Relaxed structures from a DFT study of these cases:
- MoCl5 adsorbed on a full inhibitor layer of (dimethylamino)dimethyl(octyl)silane (bound by SiMe2(nOct)(NMe2) + H* → SiC10H23* + C2H7N; 2.7 per nm²) on amorphous Al2O3 with 7.2 OH per nm²
- the reaction O-[C10H23Si]* + MoCl5 → O-MoCl4* + [C10H23Si]Cl at a full inhibitor layer of (dimethylamino)dimethyl(octyl)silane (bound by SiMe2(nOct)(NMe2) + H* → SiC10H23* + C2H7N; 2.7 per nm²) on amorphous Al2O3 with 7.2 OH per nm²
- the reaction O-H* + MoCl5 → O-MoCl4* + HCl at a full inhibitor layer of (dimethylamino)dimethyl(octyl)silane (bound by SiMe2(nOct)(NMe2) + H* → SiC10H23* + C2H7N; 2.7 per nm²) on amorphous Al2O3 with 7.2 OH per nm²
- MoCl5 adsorbed on a full inhibitor layer of (dimethylamino)dimethyl(octyl)silane (bound by SiMe2(nOct)(NMe2) + H* → SiC10H23* + C2H7N; 2.7 per nm²), less one molecule per cell, on amorphous Al2O3 with 7.2 OH per nm²
- the reaction MoCl5 → MoCl4* + Cl* at a full inhibitor layer of (dimethylamino)dimethyl(octyl)silane (bound by SiMe2(nOct)(NMe2) + H* → SiC10H23* + C2H7N; 2.7 per nm²), less one molecule per cell, on amorphous Al2O3 with 7.2 OH per nm²
- the reaction O-H* + MoCl5 → O-MoCl4* + HCl at a full inhibitor layer of (dimethylamino)dimethyl(octyl)silane (bound by SiMe2(nOct)(NMe2) + H* → SiC10H23* + C2H7N; 2.7 per nm²), less one molecule per cell, on amorphous Al2O3 with 7.2 OH per nm²
- the reaction O-[C10H23Si]* + MoCl5 → O-MoCl4* + [C10H23Si]Cl at a full inhibitor layer of (dimethylamino)dimethyl(octyl)silane (bound by SiMe2(nOct)(NMe2) + H* → SiC10H23* + C2H7N; 2.7 per nm²), less one molecule per cell, on amorphous Al2O3 with 7.2 OH per nm²

They can include metastable forms and reference structures, such as a clean host or a free molecule. Learned potentials proposed many of the starting structures, and made any amorphous part.

A slab (Al36C30Cl5H80MoO61Si3, net moment 1 μB), relaxed in r2SCAN+rVV10 with the first 52 atoms held:
216
Lattice="10.3634 0 0 -0.0736 10.699 0 0 0 35" pbc="T T F"
H 0.559 4.656 6
H 9.607 0.713 6.199
H 5.632 10.403 6.731
O 0.467 5.129 6.829
O 9.748 10.666 6.761
H 9.216 6.821 7.071
O 5.081 10.394 7.52
H 5.85 3.325 7.611
H 1.074 0.032 7.696
O 8.667 6.339 7.703
O 9.895 2.857 7.856
O 7.309 9.059 7.923
O 7.394 1.112 8.008
O 5.21 2.731 8.013
O 2.407 3.369 8.13
Al 9.449 4.684 8.081
Al 1.776 5.05 8.104
O 2.843 6.349 8.106
Al 8.641 10.293 8.097
O 1.708 0.529 8.281
Al 1.059 2.227 8.485
Al 5.694 1.061 8.626
O 7.882 4.029 8.639
O 9.609 8.793 8.656
Al 8.473 2.212 8.85
Al 5.698 9.097 8.78
Al 8.071 7.672 8.858
O 3.776 9.044 9.201
Al 3.864 3.176 9.336
O 0.419 4.942 9.326
O 9.387 0.712 9.424
Al 3.141 7.388 9.432
O 4.031 1.361 9.509
O 6.329 7.542 9.528
Al 2.936 10.63 9.5
O 5.972 10.427 9.972
Al 6.879 4.149 10.114
O 0.801 2.328 10.245
O 5.134 4.168 10.174
Al 10.305 8.272 10.16
O 1.593 7.613 10.329
O 9.011 7.104 10.36
O 7.605 2.534 10.503
O 2.728 4.054 10.619
Al 0.226 0.58 10.739
O 4.096 6.629 10.674
Al 0.954 4.024 10.781
O 1.936 10.629 10.955
O 7.274 5.504 11.122
Al 5.875 6.843 11.183
O 9.971 9.604 11.252
Al 4.009 4.947 11.604
Al 5.886 10.126 11.645
Al 8.888 5.931 11.697
O 10.041 4.538 11.942
Al 8.018 1.816 12.087
Al 1.99 7.274 12.085
O 9.743 1.319 12.217
O 6.376 8.453 12.194
O 2.466 5.647 12.546
O 4.386 10.523 12.516
O 6.889 0.557 12.576
O 5.238 5.965 12.613
O 0.268 7.436 12.669
Al 2.544 10.386 12.701
O 4.521 3.561 12.764
Al 10.08 9.131 12.897
O 2.732 8.531 13.082
O 7.65 3.124 13.186
O 2.303 1.415 13.332
O 8.602 5.926 13.505
O 0.868 10.216 13.548
Al 0.384 1.195 13.726
Al 3.491 2.583 13.818
Al 6.019 3.323 13.782
Al 9.646 4.343 13.793
Al 7.065 8.514 13.875
O 8.816 8.619 13.976
Al 5.327 0.228 14.06
O 0.288 2.906 14.345
Al 2.259 5.351 14.287
Al 5.136 6.129 14.317
Al 9.964 7.036 14.445
O 5.065 1.908 14.5
O 0.534 5.5 14.484
H 1.24 3.251 14.64
O 2.605 3.732 14.767
O 3.496 6.546 14.834
O 6.49 7.146 14.796
O 6.609 9.998 14.796
O 6.053 4.707 14.905
O 3.847 9.99 14.934
O 9.388 0.917 14.952
Al 2.856 8.299 14.962
Al 7.639 5.623 15.097
O 1.007 8.006 15.214
O 8.658 4.143 15.352
Al 8.016 10.674 15.699
Al 9.172 2.522 15.878
O 8.857 6.745 15.935
H 3.809 10.154 15.889
H 0.908 8.095 16.172
H 8.542 7.584 16.32
O 7.596 1.603 16.379
H 1.036 5.179 16.613
O 3.065 8.396 16.724
H 2.645 1.954 16.762
O 8.418 9.511 16.904
H 6.998 1.816 17.098
H 4.359 5.766 17.231
H 5.807 6.759 17.175
H 0.717 0.123 17.325
O 10.165 2.536 17.266
H 5.783 9.612 17.394
C 1.185 5.026 17.68
C 2.624 2.319 17.793
C 4.951 6.485 17.81
H 1.253 9.225 17.781
H 3.478 2.993 17.91
H 2.164 5.419 17.964
Si 3.955 8.071 18.043
Si 1.002 3.218 18.124
H 7.147 4.918 18.062
C 0.598 10.04 18.087
H 0.423 5.624 18.187
H 5.775 3.842 18.263
C 5.169 9.478 18.29
H 9.218 7.083 18.445
Si 9.181 9.573 18.369
H 2.767 1.464 18.458
H 4.657 10.42 18.516
C 6.371 4.609 18.778
H 1.03 10.459 19.001
C 5.471 5.806 19.077
H 5.859 9.27 19.111
H 8.83 1.162 19.162
C 9.007 7.884 19.157
H 2.02 7.303 19.431
C 8.553 0.168 19.535
H 7.993 7.731 19.54
H 7.457 0.129 19.561
C 2.902 7.93 19.588
H 7.645 3.141 19.701
H 4.621 5.477 19.686
H 6.026 6.522 19.699
C 0.545 3.176 19.944
H 2.557 8.908 19.93
H 9.84 3.423 19.981
C 7.068 4.022 20.005
H 9.693 7.767 20
H 4.439 2.897 20.056
H 1.244 5.176 20.29
H 5.67 1.687 20.357
H 0.63 2.169 20.369
H 7.797 4.756 20.369
H 3.481 7.485 20.403
C 5.143 2.537 20.815
H 2.372 3.958 20.83
C 1.302 4.202 20.789
H 10.203 0.017 20.94
H 2.554 1.457 20.989
C 9.032 10.661 20.952
H 3.737 0.159 21.156
C 6.147 3.63 21.158
H 8.795 9.644 21.289
H 5.609 4.514 21.522
C 3.294 1.02 21.664
H 8.846 1.96 21.724
Cl 5.903 9.144 21.86
H 7.479 0.894 21.996
C 8.576 0.935 21.999
C 4.36 2.044 22.027
H 6.764 3.294 21.999
H 0.741 6.522 22.146
H 10.036 4.327 22.193
C 0.769 4.387 22.208
H 2.768 0.648 22.546
H 3.892 2.904 22.525
Cl 7.753 6.687 22.616
H 2.266 5.86 22.685
H 5.058 1.614 22.756
C 1.179 5.738 22.778
H 1.11 3.57 22.857
C 9.088 0.593 23.397
H 10.141 0.89 23.49
H 9.006 10.2 23.504
H 8.231 3.217 23.736
Mo 6.114 7.9 23.712
Cl 4.819 6.096 23.855
H 0.407 8.085 24.009
C 0.761 5.981 24.22
H 10.059 5.743 24.33
H 7.213 0.96 24.381
C 8.274 1.204 24.534
H 2.047 7.689 24.492
C 8.424 2.712 24.69
C 0.994 7.42 24.657
Cl 4.475 9.203 24.689
H 9.464 2.946 24.949
H 1.3 5.294 24.885
H 7.694 5.335 25.119
Cl 7.543 8.455 25.323
H 6.453 3.139 25.421
H 8.557 0.732 25.482
C 7.489 3.28 25.752
H 0.058 9.765 25.841
C 7.744 4.752 26.041
C 0.632 7.693 26.109
H 9.977 7.332 26.295
H 1.743 9.543 26.301
H 8.74 4.903 26.464
C 0.729 9.17 26.467
H 7.594 2.699 26.675
H 7.015 5.162 26.744
H 1.285 7.106 26.764
H 0.47 9.356 27.511

A slab (Al36C30Cl5H80MoO61Si3, net moment 1 μB), relaxed in r2SCAN+rVV10 with the first 52 atoms held:
216
Lattice="10.3634 0 0 -0.0736 10.699 0 0 0 35" pbc="T T F"
H 0.559 4.656 6
H 9.607 0.713 6.199
H 5.632 10.403 6.731
O 0.467 5.129 6.829
O 9.748 10.666 6.761
H 9.216 6.821 7.071
O 5.081 10.394 7.52
H 5.85 3.325 7.611
H 1.074 0.032 7.696
O 8.667 6.339 7.703
O 9.895 2.857 7.856
O 7.309 9.059 7.923
O 7.394 1.112 8.008
O 5.21 2.731 8.013
O 2.407 3.369 8.13
Al 9.449 4.684 8.081
Al 1.776 5.05 8.104
O 2.843 6.349 8.106
Al 8.641 10.293 8.097
O 1.708 0.529 8.281
Al 1.059 2.227 8.485
Al 5.694 1.061 8.626
O 7.882 4.029 8.639
O 9.609 8.793 8.656
Al 8.473 2.212 8.85
Al 5.698 9.097 8.78
Al 8.071 7.672 8.858
O 3.776 9.044 9.201
Al 3.864 3.176 9.336
O 0.419 4.942 9.326
O 9.387 0.712 9.424
Al 3.141 7.388 9.432
O 4.031 1.361 9.509
O 6.329 7.542 9.528
Al 2.936 10.63 9.5
O 5.972 10.427 9.972
Al 6.879 4.149 10.114
O 0.801 2.328 10.245
O 5.134 4.168 10.174
Al 10.305 8.272 10.16
O 1.593 7.613 10.329
O 9.011 7.104 10.36
O 7.605 2.534 10.503
O 2.728 4.054 10.619
Al 0.226 0.58 10.739
O 4.096 6.629 10.674
Al 0.954 4.024 10.781
O 1.936 10.629 10.955
O 7.274 5.504 11.122
Al 5.875 6.843 11.183
O 9.971 9.604 11.252
Al 4.009 4.947 11.604
Al 5.885 10.125 11.643
Al 8.889 5.929 11.699
O 10.05 4.541 11.951
Al 8.017 1.817 12.087
Al 1.994 7.272 12.086
O 9.744 1.323 12.221
O 6.375 8.454 12.191
O 4.385 10.53 12.509
O 6.89 0.555 12.574
O 2.465 5.644 12.552
O 5.237 5.966 12.612
O 0.275 7.435 12.675
Al 2.544 10.39 12.698
O 4.523 3.559 12.755
Al 10.088 9.131 12.898
O 2.733 8.535 13.078
O 7.643 3.121 13.184
O 2.302 1.421 13.324
O 8.613 5.931 13.507
O 0.868 10.225 13.549
Al 0.388 1.205 13.729
Al 3.494 2.582 13.81
Al 6.017 3.327 13.777
Al 9.665 4.356 13.809
Al 7.068 8.518 13.87
Al 5.33 0.234 14.05
O 8.819 8.625 13.973
Al 2.261 5.349 14.297
Al 5.136 6.135 14.314
O 0.297 2.913 14.362
O 5.065 1.911 14.496
O 0.543 5.509 14.521
Al 9.97 7.042 14.453
H 1.248 3.251 14.66
O 2.624 3.731 14.769
O 3.494 6.555 14.825
O 6.493 7.15 14.79
O 6.607 10.001 14.788
O 6.052 4.712 14.897
O 3.854 9.997 14.922
O 9.4 0.932 14.972
Al 2.864 8.305 14.959
Al 7.638 5.628 15.091
O 1.01 8.033 15.212
O 8.651 4.147 15.345
Al 8.015 10.679 15.682
Al 9.157 2.534 15.896
O 8.857 6.748 15.936
H 3.839 10.125 15.884
H 0.856 8.247 16.142
H 8.533 7.589 16.311
O 7.58 1.596 16.372
O 3.118 8.42 16.718
O 8.42 9.485 16.853
H 2.301 4.359 17.047
H 4.353 5.839 16.987
H 6.988 1.811 17.097
H 0.966 5.516 17.213
H 5.866 6.715 17.194
O 10.081 2.606 17.328
H 0.761 0.042 17.538
H 5.932 9.502 17.591
H 5.523 3.743 17.672
C 1.577 4.782 17.749
C 4.94 6.418 17.709
H 1.178 9.05 17.756
H 7.024 4.585 18.03
Si 3.98 8.013 18.035
C 0.565 9.852 18.166
Si 9.114 9.484 18.347
C 5.197 9.395 18.394
Si 0.524 3.423 18.482
C 6.07 4.263 18.472
H 2.132 5.302 18.533
H 9.361 7.019 18.524
H 4.666 10.346 18.522
H 2.353 1.745 18.742
C 5.278 5.505 18.881
H 7.772 7.528 19.097
C 8.834 7.793 19.088
H 1.004 10.085 19.138
H 9.005 1.059 19.164
H 7.443 0.278 19.343
H 4.761 1.889 19.276
H 8.979 4.803 19.27
H 1.924 7.406 19.34
H 5.753 9.215 19.32
C 1.638 2.241 19.402
H 7.132 2.6 19.367
H 4.349 5.194 19.369
C 8.519 0.125 19.473
C 6.34 3.309 19.636
H 5.853 6.044 19.645
C 2.902 7.84 19.56
C 9.733 4.175 19.761
H 1.061 1.465 19.91
H 2.732 8.815 20.024
C 5.104 2.542 20.089
H 9.198 7.753 20.117
H 2.208 2.774 20.165
H 4.288 3.247 20.264
H 9.18 3.369 20.253
H 0.604 5.854 20.326
H 3.385 7.202 20.305
H 6.742 3.885 20.481
C 0.113 5.004 20.812
C 8.758 10.524 20.948
H 9.702 9.968 21.041
H 3.59 0.449 21.108
H 6.053 0.93 21.167
H 0.926 4.414 21.257
H 7.99 9.847 21.344
C 5.312 1.718 21.354
H 8.74 6.067 21.51
H 9.841 1.604 21.594
H 8.095 1.733 21.655
C 8.931 1.051 21.85
C 4.034 1.081 21.887
C 9.602 5.543 21.941
Cl 6.141 7.63 21.854
H 3.298 1.867 22.094
H 5.74 2.362 22.134
Cl 4.003 5.193 22.216
H 0.513 7.247 22.242
H 9.19 4.708 22.524
C 0.011 6.486 22.856
H 4.931 10.168 22.968
C 4.274 0.263 23.148
H 0.466 2.797 23.215
C 8.939 0.672 23.324
H 0.819 5.925 23.348
H 8.786 7.824 23.419
H 3.282 10.496 23.512
H 9.626 10.596 23.49
H 7.975 0.207 23.567
Mo 5.182 6.629 23.595
C 9.53 7.184 23.915
H 4.671 0.89 23.952
H 8.49 2.644 24.07
C 0.263 2.376 24.207
H 0.968 1.543 24.331
C 9.202 1.834 24.276
H 2.288 4.283 24.28
H 0.614 8.728 24.275
Cl 6.261 4.851 24.437
H 8.959 6.442 24.487
Cl 3.263 7.339 24.463
C 0.003 8.03 24.865
H 10.26 4.297 25.101
Cl 6.305 7.992 25.071
H 9.005 1.507 25.304
C 0.553 3.434 25.264
C 2.008 3.881 25.257
H 0.711 7.374 25.387
H 8.817 9.42 25.396
H 2.675 3.039 25.464
C 9.577 8.817 25.902
H 2.2 4.653 26.005
H 0.617 10.455 26.112
H 0.293 3.036 26.251
H 9.033 8.121 26.548
C 0.106 9.721 26.742
H 0.874 9.144 27.263
H 9.898 10.269 27.493

A slab (Al36C30Cl5H80MoO61Si3, net moment 1 μB), relaxed in r2SCAN+rVV10 with the first 52 atoms held:
216
Lattice="10.3634 0 0 -0.0736 10.699 0 0 0 35" pbc="T T F"
H 0.559 4.656 6
H 9.607 0.713 6.199
H 5.632 10.403 6.731
O 0.467 5.129 6.829
O 9.748 10.666 6.761
H 9.216 6.821 7.071
O 5.081 10.394 7.52
H 5.85 3.325 7.611
H 1.074 0.032 7.696
O 8.667 6.339 7.703
O 9.895 2.857 7.856
O 7.309 9.059 7.923
O 7.394 1.112 8.008
O 5.21 2.731 8.013
O 2.407 3.369 8.13
Al 9.449 4.684 8.081
Al 1.776 5.05 8.104
O 2.843 6.349 8.106
Al 8.641 10.293 8.097
O 1.708 0.529 8.281
Al 1.059 2.227 8.485
Al 5.694 1.061 8.626
O 7.882 4.029 8.639
O 9.609 8.793 8.656
Al 8.473 2.212 8.85
Al 5.698 9.097 8.78
Al 8.071 7.672 8.858
O 3.776 9.044 9.201
Al 3.864 3.176 9.336
O 0.419 4.942 9.326
O 9.387 0.712 9.424
Al 3.141 7.388 9.432
O 4.031 1.361 9.509
O 6.329 7.542 9.528
Al 2.936 10.63 9.5
O 5.972 10.427 9.972
Al 6.879 4.149 10.114
O 0.801 2.328 10.245
O 5.134 4.168 10.174
Al 10.305 8.272 10.16
O 1.593 7.613 10.329
O 9.011 7.104 10.36
O 7.605 2.534 10.503
O 2.728 4.054 10.619
Al 0.226 0.58 10.739
O 4.096 6.629 10.674
Al 0.954 4.024 10.781
O 1.936 10.629 10.955
O 7.274 5.504 11.122
Al 5.875 6.843 11.183
O 9.971 9.604 11.252
Al 4.009 4.947 11.604
Al 5.886 10.126 11.645
Al 8.889 5.929 11.698
O 10.043 4.536 11.943
Al 8.019 1.815 12.087
Al 1.99 7.274 12.084
O 9.744 1.32 12.22
O 6.375 8.454 12.194
O 2.465 5.648 12.546
O 4.387 10.525 12.514
O 6.89 0.557 12.578
O 5.238 5.965 12.613
O 0.268 7.433 12.667
Al 2.546 10.39 12.7
O 4.521 3.561 12.763
Al 10.083 9.13 12.897
O 2.732 8.534 13.076
O 7.653 3.124 13.186
O 2.304 1.417 13.334
O 8.602 5.921 13.506
O 0.87 10.216 13.549
Al 0.386 1.194 13.73
Al 3.493 2.584 13.821
Al 6.02 3.325 13.779
Al 9.644 4.337 13.796
Al 7.066 8.515 13.875
O 8.817 8.618 13.974
Al 5.334 0.231 14.057
Al 2.257 5.355 14.288
Al 5.135 6.131 14.317
O 0.29 2.903 14.354
Al 9.961 7.032 14.442
O 5.068 1.91 14.499
O 0.532 5.497 14.488
H 1.244 3.252 14.643
O 2.607 3.737 14.767
O 3.494 6.554 14.831
O 6.493 7.145 14.792
O 6.613 9.997 14.799
O 6.051 4.707 14.903
O 3.853 9.993 14.925
O 9.391 0.914 14.961
Al 2.853 8.307 14.953
Al 7.638 5.619 15.099
O 1.004 8.005 15.207
O 8.656 4.136 15.355
Al 8.021 10.664 15.706
Al 9.173 2.517 15.891
O 8.857 6.74 15.932
H 3.81 10.155 15.881
H 0.906 8.098 16.164
H 8.542 7.578 16.321
O 7.601 1.59 16.392
H 2.554 1.797 16.64
H 0.943 5.184 16.665
O 3.051 8.426 16.716
O 8.423 9.488 16.901
H 7.005 1.801 17.114
H 5.743 6.801 17.079
H 4.321 5.773 17.162
O 10.15 2.532 17.293
H 0.668 0.179 17.366
C 2.642 2.241 17.636
H 3.503 2.915 17.612
H 5.863 9.539 17.575
C 1.219 4.982 17.7
C 4.918 6.491 17.737
H 1.271 9.286 17.729
H 7.189 5.023 17.887
H 2.227 5.36 17.884
Si 3.917 8.056 18.039
Si 1.058 3.16 18.091
H 5.88 3.871 18.097
C 0.592 10.058 18.088
H 2.854 1.432 18.34
H 0.53 5.554 18.326
H 9.439 7.037 18.404
C 5.13 9.442 18.382
Si 9.197 9.516 18.363
H 4.619 10.402 18.518
C 6.447 4.658 18.613
C 5.497 5.798 18.965
H 1.026 10.445 19.014
H 8.678 1.056 19.143
C 9.082 7.803 19.096
H 5.692 9.245 19.3
H 1.961 7.25 19.379
H 8.047 7.557 19.357
H 7.823 3.253 19.496
C 8.515 0.05 19.554
H 4.676 5.413 19.582
H 6.032 6.519 19.598
C 2.845 7.865 19.563
H 7.357 10.609 19.622
C 7.205 4.101 19.816
H 4.699 2.758 19.873
C 0.777 3.048 19.945
H 2.505 8.835 19.932
H 9.676 7.729 20.011
H 10.094 3.322 20.133
H 7.9 4.871 20.165
H 6.017 1.665 20.252
H 0.888 2.017 20.303
H 1.539 5.016 20.368
H 3.416 7.392 20.369
H 2.737 3.76 20.557
C 5.412 2.485 20.662
C 1.68 3.995 20.74
H 3 1.077 20.787
H 10.221 0.106 20.892
C 6.32 3.665 20.982
C 9.06 10.678 20.956
H 4.234 10.656 21.173
H 5.711 4.51 21.324
H 8.645 2.011 21.393
H 8.903 9.683 21.389
C 3.73 0.804 21.554
H 6.959 3.398 21.831
C 8.573 1.04 21.894
C 4.642 1.98 21.877
Cl 6.465 8.286 21.947
H 7.502 0.855 22.048
C 1.42 4.009 22.242
H 4.055 2.805 22.297
H 3.179 0.461 22.433
H 0.337 4.051 22.413
H 1.73 6.117 22.433
Cl 8.743 6.167 22.528
H 5.357 1.691 22.657
H 1.761 3.069 22.696
H 3.162 5.167 22.773
C 2.074 5.2 22.93
H 10.351 1.299 23.064
C 9.28 1.135 23.237
H 8.755 3.2 23.528
H 9.197 0.183 23.778
Mo 7.126 7.207 23.807
C 8.737 2.265 24.105
H 7.681 2.073 24.339
Cl 6.066 5.351 24.338
C 1.768 5.305 24.417
H 1.833 7.45 24.485
H 0.681 5.233 24.559
H 2.202 4.449 24.949
H 3.349 6.685 24.918
C 2.26 6.604 25.04
Cl 5.722 8.603 24.979
H 0.21 2.647 25.147
Cl 8.802 7.934 25.123
C 9.519 2.471 25.394
H 9.028 4.549 25.634
H 9.494 1.551 25.991
C 9.007 3.633 26.238
H 7.955 3.46 26.494
C 1.908 6.746 26.514
H 0.824 6.633 26.633
H 1.887 8.914 26.574
H 3.435 8.199 27.016
H 2.361 5.922 27.077
C 2.353 8.078 27.102
H 0.503 4.046 27.264
C 9.822 3.837 27.507
H 9.801 2.941 28.132
H 9.446 4.67 28.104
H 2.09 8.162 28.158

A slab (Al36C30H80O61Si3), relaxed in r2SCAN+rVV10 with the first 52 atoms held:
210
Lattice="10.3634 0 0 -0.0736 10.699 0 0 0 35" pbc="T T F"
H 0.559 4.656 6
H 9.607 0.713 6.199
H 5.632 10.403 6.731
O 0.467 5.129 6.829
O 9.748 10.666 6.761
H 9.216 6.821 7.071
O 5.081 10.394 7.52
H 5.85 3.325 7.611
H 1.074 0.032 7.696
O 8.667 6.339 7.703
O 9.895 2.857 7.856
O 7.309 9.059 7.923
O 7.394 1.112 8.008
O 5.21 2.731 8.013
O 2.407 3.369 8.13
Al 9.449 4.684 8.081
Al 1.776 5.05 8.104
O 2.843 6.349 8.106
Al 8.641 10.293 8.097
O 1.708 0.529 8.281
Al 1.059 2.227 8.485
Al 5.694 1.061 8.626
O 7.882 4.029 8.639
O 9.609 8.793 8.656
Al 8.473 2.212 8.85
Al 5.698 9.097 8.78
Al 8.071 7.672 8.858
O 3.776 9.044 9.201
Al 3.864 3.176 9.336
O 0.419 4.942 9.326
O 9.387 0.712 9.424
Al 3.141 7.388 9.432
O 4.031 1.361 9.509
O 6.329 7.542 9.528
Al 2.936 10.63 9.5
O 5.972 10.427 9.972
Al 6.879 4.149 10.114
O 0.801 2.328 10.245
O 5.134 4.168 10.174
Al 10.305 8.272 10.16
O 1.593 7.613 10.329
O 9.011 7.104 10.36
O 7.605 2.534 10.503
O 2.728 4.054 10.619
Al 0.226 0.58 10.739
O 4.096 6.629 10.674
Al 0.954 4.024 10.781
O 1.936 10.629 10.955
O 7.274 5.504 11.122
Al 5.875 6.843 11.183
O 9.971 9.604 11.252
Al 4.009 4.947 11.604
Al 5.885 10.124 11.642
Al 8.888 5.93 11.699
O 10.051 4.544 11.95
Al 8.016 1.817 12.087
Al 1.994 7.275 12.09
O 9.742 1.32 12.218
O 6.377 8.453 12.19
O 4.385 10.524 12.509
O 6.887 0.557 12.572
O 2.469 5.648 12.556
O 5.237 5.967 12.613
O 0.275 7.437 12.679
Al 2.544 10.383 12.698
O 4.526 3.557 12.752
Al 10.085 9.131 12.897
O 2.734 8.532 13.088
O 7.641 3.12 13.184
O 2.302 1.415 13.32
O 8.612 5.934 13.507
O 0.869 10.22 13.547
Al 0.389 1.201 13.724
Al 3.494 2.578 13.798
Al 6.016 3.328 13.779
Al 9.665 4.36 13.806
Al 7.069 8.518 13.869
Al 5.333 0.233 14.047
O 8.82 8.626 13.978
O 0.292 2.912 14.349
Al 2.263 5.353 14.301
Al 5.135 6.139 14.315
O 5.062 1.91 14.496
O 0.543 5.511 14.521
Al 9.972 7.045 14.46
H 1.248 3.25 14.646
O 2.614 3.725 14.748
O 3.496 6.556 14.841
O 6.494 7.151 14.789
O 6.611 10.003 14.782
O 6.048 4.714 14.901
O 3.858 9.99 14.929
O 9.403 0.921 14.962
Al 2.856 8.308 14.979
Al 7.637 5.629 15.093
O 1.006 8.032 15.227
O 8.65 4.147 15.341
Al 8.02 10.674 15.682
Al 9.17 2.532 15.873
O 8.857 6.748 15.942
H 3.835 10.153 15.884
H 0.886 8.195 16.173
H 8.529 7.595 16.302
O 7.597 1.597 16.369
O 3.062 8.428 16.747
O 8.389 9.47 16.856
H 2.48 4.294 17.001
H 4.54 6.066 16.991
H 6.997 1.812 17.086
H 1.131 5.445 17.078
O 10.137 2.607 17.275
H 6.04 6.922 17.315
H 5.86 9.796 17.35
H 5.6 3.947 17.723
C 1.726 4.731 17.658
C 5.077 6.635 17.759
H 0.87 9.917 17.768
Si 4.049 8.203 18.02
H 7.082 4.801 18.117
H 0.719 8.188 18.148
H 4.482 10.636 18.109
C 5.121 9.745 18.154
Si 0.628 3.409 18.398
H 2.244 5.288 18.443
C 0.383 9.192 18.427
Si 8.898 9.374 18.417
C 6.124 4.463 18.54
H 2.458 1.757 18.589
H 8.358 6.955 18.672
C 5.315 5.695 18.941
H 9.184 1.017 19.067
H 9.038 4.737 19.145
H 5.659 9.795 19.104
C 8.142 7.875 19.223
H 7.521 0.511 19.257
C 1.701 2.153 19.273
H 4.728 2.198 19.265
H 7.06 7.968 19.318
C 8.555 0.193 19.426
H 7.163 2.769 19.38
H 4.351 5.381 19.355
H 0.772 9.364 19.432
H 1.115 1.304 19.633
C 6.392 3.487 19.684
C 9.885 4.264 19.656
H 2.447 7.28 19.741
C 3.213 8.055 19.687
H 0.463 6.191 19.822
H 5.841 6.208 19.755
H 2.763 8.998 20
H 2.227 2.58 20.129
C 5.151 2.723 20.132
H 8.554 7.755 20.227
H 9.449 3.52 20.328
H 3.984 7.806 20.423
H 4.377 3.426 20.459
H 6.824 4.033 20.533
C 0.287 5.318 20.461
H 3.814 0.388 20.693
H 1.287 4.944 20.726
H 6.216 1.037 20.94
C 8.722 10.647 20.926
H 9.563 9.954 21.073
C 5.408 1.713 21.243
H 10.004 1.66 21.277
H 7.853 10.136 21.36
H 8.962 6.138 21.526
C 4.182 0.882 21.599
H 8.303 1.947 21.576
C 9.106 1.214 21.713
C 9.978 5.789 21.745
H 0.582 7.706 21.691
H 3.374 1.546 21.925
H 5.773 2.234 22.138
H 0.911 2.882 22.429
H 9.864 4.941 22.431
C 0.425 6.892 22.412
H 5.176 9.853 22.36
H 1.428 6.505 22.636
H 2.9 4.388 22.741
C 4.384 10.539 22.675
H 3.497 9.94 22.893
C 9.331 0.967 23.198
H 10.021 0.123 23.315
H 9.242 7.982 23.444
H 1.586 1.677 23.507
C 0.938 2.564 23.479
H 4.782 0.31 23.607
H 8.387 0.655 23.66
C 10.184 7.471 23.683
H 1.068 9.22 23.653
H 9.226 3.029 23.834
H 3.642 3.212 23.824
C 2.955 4.062 23.783
C 9.902 2.172 23.945
C 1.576 3.675 24.302
H 0.92 4.553 24.295
H 3.396 4.875 24.363
H 9.924 6.66 24.375
C 0.769 8.445 24.371
H 1.694 7.918 24.638
H 9.937 1.947 25.017
H 1.648 3.359 25.349
H 9.613 9.601 25.355
H 1.453 0.221 25.506
C 0.194 9.11 25.614
C 1.151 10.127 26.222
H -0.055 8.341 26.353
H 2.097 9.657 26.501
H 0.733 10.594 27.115
